Trigonal CdAg4As2 from first principles

This crystal was derived from MgAg4As2 (R-3m; itself a constructed crystal) by replacing Mg by Cd.

r2SCAN: meta-GGA DFT (VASP), gave the structure
HSE06: hybrid DFT (VASP), at the r2SCAN geometry
PBEsol: plane-wave DFT (VASP), relaxed for itself
PET-OMat-S: machine-learned potential, relaxed for itself

Computing times, on virtual CPUs of a shared Intel Xeon server
Method | k-points | One run
r2SCAN (VASP) | 9×9×9 | 4.7 min on 2 CPUs
PBEsol (VASP) | 9×9×9 | 2.6 min on 1 CPU
MS-PBEl (VASP) | 9×9×9 | 2.9 min on 2 CPUs
HSE06 (VASP) | 8×8×8 | 51 min on 16 CPUs
PET-OMat-S | n/a | under 1 s on 1 CPU
One run is the wall time to compute the 7-atom cell from scratch, at fixed geometry with those k-points, plus any analysis of its bands, orbitals and charges, which differs between methods. HSE06 (VASP) takes its exact exchange from every second k-point along each axis.

A machine-learned potential finds that this structure, once disturbed, distorts and gains at least 22 meV per atom. HSE06 tends to make a metal's bands too wide and its moments too large, so a GGA is often nearer to measurement. The density of states is a broadened average over interpolated bands, and can be 20% or more from the value at the Fermi level itself.

The crystal is trigonal (R-3m). Its primitive cell in extended XYZ format, in Å:
7
Lattice="2.3299 4.0355 0 -2.3299 4.0355 0 0 -2.6903 7.0222" pbc="T T T"
Cd 0 0 0
As 0 0 5.669
As 0 5.381 1.353
Ag 0 0 2.996
Ag 0 5.381 4.026
Ag 0 2.69 1.981
Ag 0 2.69 5.041

Property | r2SCAN | HSE06 | PBEsol | PET-OMat-S
Formation energy (eV/atom) | 0.080 | n/a | 0.087 | 0.091
Volume per atom (Å³) | 18.86 | n/a | 18.01 | 19.35
Density of states at E_F (states/eV per atom) | 0.14 | 0.08 | 0.21 | n/a

It has no band gap in r2SCAN, and the states at the Fermi level are mainly As p and Ag d. It has none in HSE06 either.

At 0 K, PET-OMat-S finds almost no stiffness against one strain. In r2SCAN it is unstable against its elements.